Relaxed structures from a DFT study of Ta in place of Hf at the 180° domain wall on (010) in polar orthorhombic (Pca21) Hf0.5Zr0.5O2

They can include metastable forms and reference structures, such as a clean host or a free molecule. Learned potentials proposed many of the starting structures, and made any amorphous part.

The defect with the wall at one place (Hf35O144TaZr36, charge +1), relaxed in r2SCAN+rVV10:
216
Lattice="5.0629 5.2509 0 -5.0629 5.2509 0 -0.0001 0.0004 45.5355" pbc="T T T"
O -1.254 4.109 -0.003
O 3.809 4.109 -0.004
O -3.779 6.329 0.01
O 1.285 6.329 0.01
Hf 0.066 2.57 1.21
Zr -2.421 5.355 1.239
Zr 2.642 5.355 1.239
Hf 0.066 7.82 1.211
O 1.785 1.962 2.235
O 1.785 7.213 2.235
O -0.743 0.831 2.277
O -0.743 6.082 2.277
O -0.833 3.493 2.779
O -3.365 4.549 2.831
O 1.698 4.549 2.831
O -0.833 8.744 2.779
Zr -2.534 2.809 3.883
Zr 2.529 2.809 3.883
Hf -0.005 5.147 3.902
Hf -0.005 10.398 3.902
O -1.243 1.473 4.898
O -3.789 6.487 4.896
O 1.274 6.487 4.895
O -1.243 6.724 4.898
O 1.272 3.87 5.248
O -1.243 4.088 5.247
O 3.82 4.088 5.247
O 1.272 9.121 5.248
Hf 0.011 2.509 6.252
Zr -2.519 5.446 6.259
Zr 2.543 5.446 6.259
Hf 0.01 7.76 6.252
O 1.814 1.982 7.246
O 1.815 7.233 7.245
O -0.707 0.772 7.272
O -0.707 6.023 7.272
O -0.705 3.396 7.931
O -0.705 8.647 7.931
O -3.246 4.608 7.957
O 1.817 4.608 7.957
Zr -2.518 2.82 8.937
Zr 2.545 2.82 8.937
Hf 0.012 5.133 8.944
Hf 0.012 10.384 8.944
O -1.245 1.461 9.957
O -3.792 6.494 9.955
O 1.271 6.494 9.955
O -1.245 6.711 9.957
O 1.278 3.858 10.307
O -1.239 4.099 10.304
O 3.824 4.099 10.304
O 1.277 9.109 10.307
Hf -0.005 2.52 11.293
Zr -2.534 5.431 11.314
Zr 2.529 5.431 11.314
Hf -0.004 7.771 11.293
O 1.69 1.915 12.375
O -0.841 6.122 12.429
O 4.222 6.122 12.429
O 1.69 7.166 12.375
O -0.743 3.455 12.922
O -0.742 8.706 12.922
O -3.277 4.582 12.966
O 1.786 4.582 12.966
Zr -2.416 2.723 13.955
Hf -4.995 5.189 13.984
Hf 0.068 5.189 13.984
Zr -2.416 7.974 13.955
O -1.262 1.477 15.209
O 1.291 3.693 15.19
O -1.224 4.178 15.228
O 3.839 4.178 15.228
O -3.816 6.396 15.243
O 1.247 6.396 15.243
O -1.262 6.727 15.209
O 1.291 8.944 15.19
Hf -0.03 2.693 16.402
Zr -2.601 5.149 16.423
Zr 2.461 5.149 16.423
Hf -0.031 7.944 16.402
O -1.762 3.288 17.45
O 0.764 4.44 17.488
O -1.762 8.539 17.451
O 0.766 9.689 17.49
O 0.808 1.791 18.027
O 0.807 7.042 18.027
O -1.721 5.939 18.073
O 3.342 5.94 18.072
Hf 0.012 0.112 19.096
Hf 0.011 5.361 19.096
Zr -2.522 7.698 19.077
Zr 2.539 7.7 19.076
O 1.26 3.79 20.117
O -1.256 4.013 20.118
O 3.808 4.014 20.117
O 1.259 9.043 20.123
O -1.279 1.385 20.475
O -3.828 6.42 20.48
O 1.236 6.422 20.477
O -1.279 6.635 20.478
Hf -0.008 2.747 21.445
Zr 2.524 5.062 21.447
Hf -0.008 8 21.445
Zr -2.54 5.058 21.452
O -1.819 3.27 22.465
O 0.703 4.485 22.482
O -1.822 8.523 22.46
O 0.706 9.731 22.505
O 0.682 1.869 23.166
O -1.842 5.889 23.188
O 3.224 5.893 23.186
O 0.68 7.122 23.162
Hf -0.025 0.131 24.148
Hf -0.016 5.373 24.131
Zr -2.556 7.682 24.126
Zr 2.501 7.68 24.134
O -1.273 3.997 25.149
O 1.239 3.804 25.153
O 3.783 3.999 25.153
O 1.234 9.056 25.205
O -1.303 1.376 25.537
O 1.217 6.415 25.528
O -1.292 6.62 25.532
O -3.847 6.427 25.559
Hf -0.032 2.755 26.483
Zr -2.535 5.065 26.484
Zr 2.506 5.051 26.493
Hf -0.036 7.978 26.49
O -1.865 3.268 27.485
O 0.689 4.465 27.54
O -1.864 8.497 27.477
O 0.617 9.774 27.608
O 0.612 1.83 28.224
O -1.843 5.895 28.203
O 3.296 5.863 28.232
O 0.709 7.108 28.168
Ta -0.022 0.134 29.198
Hf -0.028 5.387 29.198
Zr -2.567 7.685 29.17
Zr 2.515 7.689 29.189
O 3.808 4.064 30.123
O 1.202 9.089 30.126
O 1.24 3.789 30.185
O -1.293 4.013 30.169
O -1.256 1.369 30.529
O -3.864 6.368 30.489
O 1.237 6.446 30.549
O -1.302 6.661 30.544
Hf -0.028 2.772 31.556
Zr -2.55 5.061 31.567
Zr 2.506 5.069 31.564
Hf -0.016 8.016 31.552
O -1.85 3.265 32.496
O 0.674 4.511 32.536
O -1.839 8.53 32.485
O 0.687 9.751 32.529
O 0.72 1.861 33.183
O -1.816 5.906 33.234
O 3.246 5.911 33.232
O 0.697 7.127 33.211
Hf 0.003 0.139 34.248
Zr -2.527 7.692 34.239
Hf 0.001 5.392 34.256
Zr 2.527 7.691 34.252
O 1.244 3.817 35.194
O -1.274 4.007 35.192
O 3.791 4.007 35.189
O 1.242 9.072 35.198
O -1.25 1.378 35.584
O -3.797 6.451 35.575
O 1.266 6.451 35.586
O -1.253 6.631 35.587
Hf 0.002 2.768 36.59
Zr -2.533 5.066 36.601
Zr 2.533 5.062 36.6
Hf 0 8.019 36.593
O -1.822 3.275 37.547
O -1.822 8.526 37.548
O 0.699 4.509 37.573
O 0.698 9.761 37.574
O 0.711 1.875 38.25
O -1.811 5.907 38.279
O 3.252 5.907 38.278
O 0.709 7.128 38.253
Hf 0.004 0.137 39.287
Hf 0.004 5.387 39.286
Zr -2.528 7.697 39.283
Zr 2.534 7.698 39.282
O 1.249 3.809 40.261
O -1.266 4.021 40.261
O 3.797 4.021 40.261
O 1.249 9.061 40.261
O -1.249 1.401 40.621
O -3.795 6.429 40.619
O 1.268 6.428 40.619
O -1.249 6.651 40.622
Hf 0.02 2.749 41.635
Hf 0.02 8 41.635
Zr -2.514 5.084 41.654
Zr 2.549 5.084 41.654
O -1.709 3.329 42.668
O -4.243 4.425 42.715
O 0.82 4.425 42.714
O -1.709 8.58 42.667
O 0.766 1.825 43.248
O 0.766 7.076 43.248
O -1.761 5.925 43.287
O 3.302 5.926 43.286
Hf -0.032 0.077 44.329
Hf -0.032 5.327 44.33
Zr -2.602 7.786 44.307
Zr 2.46 7.786 44.307
O -1.231 1.561 45.509
O 1.255 3.781 45.5
O -1.231 6.812 45.509
O 1.255 9.032 45.501

The defect with the wall at one place (Hf35O144TaZr36, charge +1), relaxed in r2SCAN+rVV10:
216
Lattice="5.0629 5.2509 0 -5.0629 5.2509 0 -0.0001 0.0004 45.5355" pbc="T T T"
O 1.218 3.772 0.009
O -1.291 4.103 0.044
O 3.772 4.104 0.044
O -3.884 6.321 0.028
O 1.179 6.321 0.027
O 1.218 9.023 0.009
Hf -0.014 2.555 1.201
Zr -2.506 5.35 1.223
Zr 2.557 5.35 1.223
Hf -0.014 7.806 1.201
O 1.717 7.211 2.25
O 1.718 1.96 2.251
O -0.809 6.059 2.288
O 4.252 6.06 2.29
O -0.852 3.456 2.827
O -0.853 8.707 2.827
O -3.387 4.558 2.872
O 1.676 4.56 2.873
Zr -2.584 2.799 3.876
Zr 2.477 2.801 3.877
Hf -0.056 5.137 3.897
Hf -0.057 10.387 3.896
O -1.305 1.456 4.923
O -3.853 6.484 4.918
O 1.211 6.486 4.918
O -1.306 6.709 4.918
O 1.233 3.864 5.279
O -1.281 4.077 5.277
O 3.783 4.079 5.281
O 1.234 9.114 5.275
Hf -0.038 2.499 6.245
Zr -2.57 5.437 6.247
Hf -0.037 7.753 6.245
Zr 2.495 5.441 6.252
O 1.776 1.976 7.261
O -0.749 6.014 7.282
O 4.311 6.02 7.305
O 1.774 7.229 7.265
O -0.726 3.377 7.962
O -3.271 4.607 7.986
O 1.795 4.611 7.989
O -0.728 8.63 7.967
Zr -2.547 2.82 8.934
Zr 2.509 2.818 8.926
Hf -0.031 5.127 8.932
Hf -0.021 10.369 8.949
O 1.226 6.503 9.95
O -1.281 1.444 10.006
O -3.83 6.5 9.954
O -1.285 6.695 9.954
O 1.245 3.879 10.333
O -1.264 4.084 10.329
O 1.256 9.124 10.338
O 3.8 4.072 10.36
Hf -0.011 2.522 11.29
Zr -2.553 5.448 11.293
Zr 2.488 5.435 11.285
Hf -0.015 7.745 11.284
O 1.817 2.003 12.277
O -0.736 6.034 12.34
O 1.818 7.232 12.286
O -0.664 0.726 12.408
O -0.756 3.392 12.968
O -3.343 4.637 13.034
O 1.795 4.605 13.004
O -0.659 8.669 13.026
Zr -2.563 2.812 13.99
Zr 2.519 2.815 13.972
Hf -0.021 5.113 13.999
Ta -0.027 10.366 13.998
O -1.251 1.411 14.927
O -3.857 6.436 14.924
O 1.244 6.487 14.97
O -1.289 6.711 14.985
O 1.253 3.84 15.345
O -1.286 4.054 15.35
O 3.815 4.132 15.29
O 1.207 9.131 15.33
Hf -0.033 2.484 16.352
Zr -2.556 5.431 16.365
Zr 2.5 5.439 16.367
Hf -0.021 7.728 16.357
O 1.79 1.971 17.285
O -0.724 5.99 17.336
O 4.326 6 17.33
O 1.8 7.235 17.297
O -0.746 3.374 18.011
O -3.296 4.59 18.033
O 1.766 4.594 18.035
O -0.769 8.64 17.984
Zr 2.478 2.809 19.04
Hf -0.052 10.362 19.049
Zr -2.576 2.81 19.052
Hf -0.051 5.108 19.056
O -1.292 1.429 19.999
O -3.84 6.494 19.99
O 1.225 6.494 19.993
O -1.294 6.684 19.994
O 1.203 3.87 20.387
O 3.748 4.049 20.376
O -1.316 4.051 20.387
O 1.2 9.123 20.384
Hf -0.049 2.482 21.394
Zr -2.583 5.439 21.401
Zr 2.483 5.435 21.401
Hf -0.051 7.734 21.391
O 1.772 1.976 22.348
O 1.773 7.227 22.347
O -0.749 5.992 22.374
O 4.315 5.991 22.375
O -0.758 3.374 23.053
O -3.301 4.594 23.078
O 1.761 4.595 23.079
O -0.761 8.627 23.05
Zr -2.583 2.804 24.082
Zr 2.479 2.805 24.083
Hf -0.054 5.115 24.087
Hf -0.053 10.365 24.088
O -1.298 1.442 25.062
O -3.846 6.481 25.061
O 1.216 6.481 25.061
O -1.298 6.693 25.061
O 1.2 3.851 25.422
O -1.317 4.074 25.419
O 3.746 4.074 25.419
O 1.2 9.102 25.422
Hf -0.069 2.502 26.435
Hf -0.069 7.753 26.436
Zr -2.598 5.418 26.454
Zr 2.465 5.418 26.454
O 1.66 1.923 27.468
O -0.869 6.078 27.515
O 4.194 6.078 27.515
O 1.66 7.174 27.468
O -0.815 3.428 28.048
O -0.815 8.678 28.048
O -3.35 4.577 28.087
O 1.713 4.577 28.087
Zr -2.508 2.717 29.107
Zr 2.555 2.717 29.107
Hf -0.016 5.175 29.129
Hf -0.016 10.426 29.129
O -1.302 1.471 30.301
O 1.184 3.691 30.309
O -1.332 4.174 30.346
O 3.731 4.174 30.346
O -3.856 6.393 30.331
O 1.207 6.393 30.331
O -1.302 6.722 30.301
O 1.184 8.942 30.309
Hf -0.113 2.682 31.546
Hf -0.113 7.933 31.546
Zr -2.688 5.148 31.574
Zr 2.374 5.148 31.574
O -1.832 3.289 32.57
O 0.695 4.421 32.611
O -1.832 8.54 32.57
O 0.696 9.672 32.611
O 0.786 1.759 33.114
O 0.786 7.009 33.114
O -1.745 5.953 33.167
O 3.318 5.953 33.167
Hf -0.041 0.104 34.238
Hf -0.041 5.355 34.238
Zr -2.575 7.693 34.218
Zr 2.488 7.693 34.218
O 1.197 3.778 35.233
O -1.319 4.014 35.231
O 3.744 4.014 35.231
O 1.197 9.029 35.233
O -1.317 1.381 35.584
O -3.865 6.414 35.582
O 1.197 6.414 35.582
O -1.317 6.631 35.584
Hf -0.055 2.742 36.587
Zr -2.588 5.055 36.594
Zr 2.474 5.055 36.594
Hf -0.055 7.993 36.587
O -1.859 3.268 37.581
O 0.663 4.478 37.608
O -1.859 8.519 37.581
O 0.663 9.729 37.608
O 0.661 1.854 38.265
O -1.861 5.893 38.292
O 3.202 5.893 38.292
O 0.661 7.105 38.265
Hf -0.056 0.117 39.279
Hf -0.056 5.368 39.279
Zr -2.589 7.681 39.272
Zr 2.474 7.681 39.272
O 1.201 3.789 40.292
O -1.315 4.007 40.29
O 3.748 4.007 40.291
O 1.201 9.04 40.292
O -1.322 1.392 40.642
O -3.868 6.402 40.639
O 1.195 6.402 40.639
O -1.322 6.643 40.642
Hf -0.04 2.73 41.628
Zr -2.573 5.069 41.649
Zr 2.49 5.069 41.649
Hf -0.04 7.981 41.628
O -1.734 3.334 42.71
O -1.734 8.585 42.71
O 0.797 4.378 42.765
O 0.797 9.629 42.765
O 0.698 1.793 43.257
O -1.83 5.918 43.301
O 3.233 5.918 43.301
O 0.699 7.044 43.256
Zr 2.371 2.526 44.289
Hf -0.113 5.311 44.32
Hf 4.95 5.311 44.32
Zr 2.371 7.777 44.289
O -1.336 1.556 45.525
O -1.336 6.807 45.525

The defect with the wall at one place (Hf35O144TaZr36, charge +1), relaxed in r2SCAN+rVV10:
216
Lattice="5.0629 5.2509 0 -5.0629 5.2509 0 -0.0001 0.0004 45.5355" pbc="T T T"
O -1.253 4.109 0.009
O 3.81 4.109 0.008
O -3.804 6.331 0.012
O 1.259 6.33 0.012
Hf 0.049 2.567 1.202
Zr -2.441 5.355 1.227
Zr 2.622 5.355 1.227
Hf 0.049 7.818 1.202
O 1.773 1.964 2.236
O 1.773 7.215 2.236
O -0.755 0.823 2.275
O -0.755 6.074 2.275
O -0.827 3.48 2.793
O -3.36 4.556 2.843
O 1.703 4.556 2.843
O -0.827 8.731 2.793
Zr -2.543 2.808 3.876
Zr 2.52 2.808 3.876
Hf -0.014 5.145 3.895
Hf -0.014 10.396 3.895
O -1.257 1.468 4.902
O -3.804 6.488 4.9
O 1.259 6.488 4.9
O -1.258 6.719 4.902
O 1.267 3.868 5.254
O -1.248 4.086 5.253
O 3.815 4.086 5.253
O 1.267 9.119 5.254
Hf 0 2.507 6.244
Hf 0 7.758 6.244
Zr -2.53 5.444 6.251
Zr 2.532 5.444 6.251
O -0.721 0.773 7.278
O 1.8 1.978 7.252
O -0.721 6.025 7.279
O 1.801 7.229 7.251
O -0.71 3.392 7.935
O -0.709 8.643 7.935
O -3.251 4.608 7.962
O 1.812 4.608 7.962
Zr -2.523 2.819 8.928
Zr 2.54 2.819 8.928
Hf 0.006 5.131 8.936
Hf 0.006 10.382 8.936
O -1.257 1.46 9.965
O -3.804 6.491 9.964
O 1.259 6.491 9.962
O -1.257 6.71 9.966
O 1.276 3.852 10.311
O -1.24 4.101 10.308
O 3.823 4.101 10.307
O 1.277 9.104 10.312
Hf -0.012 2.519 11.287
Zr -2.542 5.429 11.309
Zr 2.521 5.429 11.307
Hf -0.011 7.77 11.287
O 1.664 1.899 12.393
O -0.866 6.135 12.447
O 4.198 6.134 12.445
O 1.667 7.153 12.389
O -0.75 3.462 12.919
O -0.747 8.714 12.919
O -3.281 4.574 12.969
O 1.781 4.573 12.965
Zr -2.413 2.72 13.943
Zr -2.408 7.971 13.941
Hf -4.991 5.191 13.976
Hf 0.07 5.186 13.976
O -1.28 1.478 15.22
O 1.302 3.683 15.191
O -1.212 4.176 15.233
O 3.853 4.178 15.232
O -1.28 6.728 15.222
O 1.301 8.937 15.199
O -3.836 6.383 15.266
O 1.23 6.387 15.255
Hf -0.029 2.688 16.396
Zr -2.6 5.141 16.42
Zr 2.466 5.148 16.412
Hf -0.032 7.94 16.395
O -1.752 3.29 17.464
O 0.777 4.429 17.491
O -1.756 8.544 17.459
O 0.781 9.673 17.52
O 0.794 1.789 18.039
O 0.795 7.039 18.029
O -1.732 5.94 18.074
O 3.332 5.942 18.074
Hf -0.007 0.11 19.099
Hf 0.003 5.35 19.079
Zr -2.54 7.704 19.065
Zr 2.516 7.702 19.073
O 1.243 3.78 20.126
O -1.268 4.019 20.12
O 3.788 4.022 20.125
O 1.24 9.032 20.179
O -1.304 1.393 20.474
O -3.849 6.41 20.501
O 1.215 6.4 20.466
O -1.293 6.635 20.469
Hf -0.031 2.747 21.445
Zr -2.533 5.071 21.444
Hf -0.037 7.969 21.45
Zr 2.505 5.059 21.453
O -1.851 8.501 22.442
O -1.852 3.272 22.453
O 0.701 4.46 22.506
O 0.631 9.77 22.575
O 0.728 7.1 23.119
O 0.629 1.826 23.179
O -1.824 5.902 23.154
O 3.312 5.867 23.186
Zr -2.56 7.687 24.129
Zr 2.522 7.691 24.148
Ta -0.013 0.132 24.155
Hf -0.019 5.385 24.156
O 1.247 3.787 25.148
O -1.286 4.017 25.132
O 3.815 4.066 25.085
O 1.209 9.085 25.09
O -3.858 6.365 25.448
O -1.25 1.371 25.488
O 1.242 6.444 25.509
O -1.297 6.663 25.502
Hf -0.023 2.773 26.516
Zr -2.545 5.062 26.526
Zr 2.512 5.07 26.523
Hf -0.011 8.015 26.511
O -1.834 8.53 27.446
O -1.845 3.266 27.457
O 0.68 4.511 27.497
O 0.692 9.752 27.49
O 0.726 1.861 28.144
O -1.81 5.907 28.195
O 3.251 5.911 28.194
O 0.702 7.127 28.172
Hf 0.008 0.14 29.207
Hf 0.006 5.393 29.215
Zr -2.522 7.692 29.198
Zr 2.532 7.69 29.211
O 3.796 4.005 30.148
O 1.25 3.819 30.153
O -1.269 4.005 30.151
O 1.248 9.074 30.157
O -1.246 1.375 30.546
O -3.794 6.454 30.537
O 1.27 6.453 30.549
O -1.249 6.628 30.549
Hf 0.004 2.77 31.548
Zr -2.53 5.064 31.557
Zr 2.536 5.06 31.557
Hf 0.002 8.021 31.551
O -1.83 3.269 32.499
O 0.691 4.516 32.525
O -1.83 8.52 32.5
O 0.69 9.768 32.526
O 0.707 1.88 33.216
O -1.815 5.902 33.245
O 3.247 5.902 33.244
O 0.704 7.133 33.219
Hf 0.011 0.143 34.247
Hf 0.012 5.393 34.246
Zr -2.52 7.69 34.242
Zr 2.542 7.691 34.241
O 1.258 3.824 35.199
O -1.258 4.005 35.198
O 3.805 4.005 35.198
O 1.258 9.075 35.199
O -1.245 1.377 35.592
O -3.791 6.452 35.59
O 1.272 6.452 35.591
O -1.245 6.628 35.593
Hf 0.011 2.768 36.585
Zr -2.522 5.063 36.593
Zr 2.541 5.064 36.593
Hf 0.011 8.019 36.584
O -1.814 3.275 37.552
O 0.708 4.507 37.579
O -1.814 8.525 37.552
O 0.708 9.758 37.579
O 0.708 1.878 38.258
O -1.813 5.903 38.285
O 3.25 5.904 38.285
O 0.708 7.129 38.258
Hf 0.004 0.136 39.28
Hf 0.004 5.387 39.28
Zr -2.529 7.695 39.274
Zr 2.534 7.695 39.275
O 1.254 3.809 40.267
O -1.261 4.019 40.266
O 3.802 4.019 40.266
O 1.253 9.06 40.267
O -1.254 1.4 40.627
O -3.801 6.426 40.624
O 1.262 6.426 40.624
O -1.254 6.651 40.627
Hf 0.018 2.748 41.627
Zr -2.515 5.083 41.646
Zr 2.548 5.083 41.646
Hf 0.018 7.999 41.627
O -1.703 3.333 42.677
O -4.236 4.415 42.727
O 0.827 4.415 42.727
O -1.703 8.585 42.677
O 0.754 1.821 43.25
O 0.754 7.071 43.25
O -1.773 5.926 43.29
O 3.29 5.926 43.289
Hf -0.047 0.075 44.321
Zr 2.443 2.536 44.296
Hf -0.047 5.326 44.321
Zr 2.443 7.787 44.296
O -1.257 1.561 45.511
O 1.256 3.783 45.513
O -1.256 6.812 45.511
O 1.256 9.034 45.514

The defect with the wall at one place (Hf35O144TaZr36, charge +1), relaxed in r2SCAN+rVV10:
216
Lattice="5.0629 5.2509 0 -5.0629 5.2509 0 -0.0001 0.0004 45.5355" pbc="T T T"
O -1.259 4.109 0.009
O 3.804 4.109 0.009
O -3.809 6.33 0.013
O 1.254 6.33 0.013
Hf 0.042 2.567 1.203
Zr -2.447 5.355 1.228
Zr 2.615 5.355 1.228
Hf 0.042 7.818 1.203
O 1.765 1.965 2.235
O 1.765 7.216 2.235
O -0.762 0.823 2.275
O -0.762 6.074 2.275
O -0.839 3.48 2.793
O -3.372 4.556 2.844
O 1.691 4.556 2.844
O -0.839 8.731 2.793
Zr -2.556 2.808 3.878
Zr 2.507 2.808 3.878
Hf -0.027 5.143 3.896
Hf -0.027 10.394 3.896
O -1.272 1.465 4.901
O -3.817 6.489 4.898
O 1.245 6.489 4.898
O -1.272 6.716 4.901
O 1.252 3.87 5.257
O -1.262 4.082 5.256
O 3.801 4.082 5.256
O 1.252 9.121 5.257
Hf -0.014 2.503 6.244
Hf -0.014 7.754 6.245
Zr -2.545 5.444 6.251
Zr 2.518 5.444 6.251
O 1.799 1.983 7.241
O 1.799 7.234 7.241
O -0.721 0.761 7.268
O -0.721 6.012 7.268
O -0.722 3.381 7.943
O -0.722 8.632 7.944
O -3.263 4.612 7.971
O 1.8 4.612 7.971
Zr -2.553 2.822 8.933
Zr 2.51 2.822 8.932
Hf -0.023 5.119 8.94
Hf -0.023 10.37 8.94
O -1.285 1.436 9.938
O -3.831 6.506 9.936
O 1.232 6.506 9.936
O -1.285 6.687 9.938
O 1.245 3.876 10.325
O -1.27 4.065 10.324
O 3.793 4.064 10.325
O 1.245 9.128 10.326
Hf -0.027 2.493 11.28
Zr -2.558 5.442 11.287
Zr 2.505 5.442 11.288
Hf -0.027 7.744 11.28
O 1.782 1.971 12.295
O -0.738 6.013 12.322
O 4.327 6.012 12.321
O 1.785 7.224 12.293
O -0.716 3.374 12.991
O -3.257 4.607 13.019
O 1.807 4.607 13.019
O -0.713 8.624 12.994
Zr -2.541 2.815 13.967
Zr 2.523 2.81 13.969
Hf -0.012 5.117 13.975
Hf -0.009 10.37 13.975
O -1.28 1.447 15.008
O -3.826 6.48 15.014
O 1.234 6.487 15.006
O -1.282 6.695 15.015
O 1.261 3.841 15.36
O -1.256 4.091 15.358
O 3.809 4.088 15.36
O 1.263 9.095 15.369
Hf -0.032 2.505 16.326
Zr 2.505 5.423 16.335
Hf -0.031 7.757 16.325
Zr -2.563 5.415 16.353
O 1.641 1.882 17.448
O 1.648 7.136 17.437
O -0.886 6.124 17.489
O 4.183 6.112 17.485
O -0.768 3.44 17.965
O -3.29 4.566 18.039
O 1.775 4.551 17.998
O -0.743 8.695 17.981
Zr -2.447 2.716 18.994
Hf 0.069 5.168 18.994
Zr -2.423 7.974 18.974
Hf 0.051 10.443 19.025
O 1.293 3.682 20.237
O -1.298 1.482 20.261
O -1.214 4.175 20.266
O 3.832 4.185 20.279
O -3.86 6.381 20.335
O 1.213 6.38 20.27
O -1.304 6.714 20.268
O 1.286 8.939 20.292
Hf -0.048 2.687 21.436
Zr -2.576 5.156 21.439
Hf -0.066 7.913 21.434
Zr 2.439 5.151 21.466
O -1.793 3.289 22.478
O 0.761 4.42 22.541
O -1.794 8.527 22.471
O 0.706 9.736 22.614
O 0.857 7.024 23.013
O 0.744 1.775 23.106
O 3.418 5.912 23.116
O -1.708 5.958 23.076
Ta 0.018 0.115 24.145
Hf 0.007 5.374 24.142
Zr -2.541 7.713 24.108
Zr 2.549 7.713 24.127
O -1.273 4.045 25.135
O 3.827 4.096 25.087
O 1.222 9.059 25.101
O 1.26 3.773 25.159
O -3.84 6.351 25.422
O -1.233 1.395 25.462
O 1.255 6.434 25.48
O -1.282 6.682 25.476
Hf -0.012 2.774 26.515
Zr -2.532 5.071 26.525
Zr 2.523 5.083 26.52
Hf 0 8.011 26.51
O -1.811 8.541 27.447
O -1.82 3.277 27.461
O 0.704 4.511 27.501
O 0.715 9.75 27.493
O 0.756 1.857 28.13
O -1.779 5.92 28.182
O 3.281 5.923 28.181
O 0.734 7.123 28.159
Hf 0.026 0.141 29.202
Hf 0.024 5.395 29.212
Zr -2.504 7.698 29.193
Zr 2.55 7.696 29.208
O 3.812 4.012 30.146
O 1.265 3.82 30.152
O -1.253 4.012 30.15
O 1.263 9.075 30.156
O -1.23 1.38 30.541
O -3.778 6.456 30.531
O 1.286 6.455 30.544
O -1.233 6.634 30.543
Hf 0.019 2.773 31.546
Hf 0.017 8.024 31.549
Zr -2.516 5.068 31.555
Zr 2.551 5.064 31.555
O -1.815 3.272 32.498
O -4.358 4.52 32.525
O 0.707 4.519 32.524
O -1.815 8.523 32.499
O 0.721 1.882 33.212
O -1.801 5.906 33.242
O 3.262 5.907 33.241
O 0.718 7.135 33.216
Hf 0.023 0.145 34.246
Hf 0.023 5.395 34.245
Zr -2.509 7.693 34.24
Zr 2.553 7.694 34.239
O 1.267 3.825 35.198
O -1.248 4.008 35.197
O 3.814 4.008 35.197
O 1.267 9.077 35.198
O -1.235 1.38 35.59
O -3.781 6.454 35.589
O 1.282 6.454 35.589
O -1.235 6.63 35.591
Hf 0.019 2.77 36.584
Zr -2.513 5.065 36.592
Zr 2.549 5.065 36.592
Hf 0.019 8.021 36.584
O -1.806 3.276 37.551
O -4.347 4.509 37.579
O 0.716 4.509 37.579
O -1.806 8.526 37.551
O 0.714 1.878 38.257
O -1.806 5.905 38.284
O 3.257 5.905 38.283
O 0.714 7.129 38.257
Hf 0.008 0.136 39.28
Hf 0.008 5.387 39.28
Zr -2.525 7.696 39.273
Zr 2.538 7.696 39.274
O 1.256 3.809 40.267
O -1.259 4.019 40.266
O 3.804 4.02 40.266
O 1.256 9.06 40.267
O -1.252 1.4 40.626
O -3.798 6.426 40.623
O 1.265 6.426 40.623
O -1.252 6.651 40.626
Hf 0.019 2.748 41.627
Zr -2.514 5.082 41.646
Zr 2.548 5.082 41.646
Hf 0.019 7.999 41.627
O -1.702 3.333 42.677
O -4.235 4.414 42.727
O 0.828 4.414 42.727
O -1.702 8.584 42.678
O 0.752 1.819 43.249
O 0.752 7.07 43.249
O -1.775 5.926 43.289
O 3.288 5.926 43.289
Hf -0.05 0.073 44.321
Zr 2.44 2.536 44.296
Hf -0.05 5.324 44.321
Zr 2.44 7.787 44.296
O -1.262 1.561 45.511
O 1.25 3.782 45.513
O -1.262 6.812 45.511
O 1.25 9.033 45.513
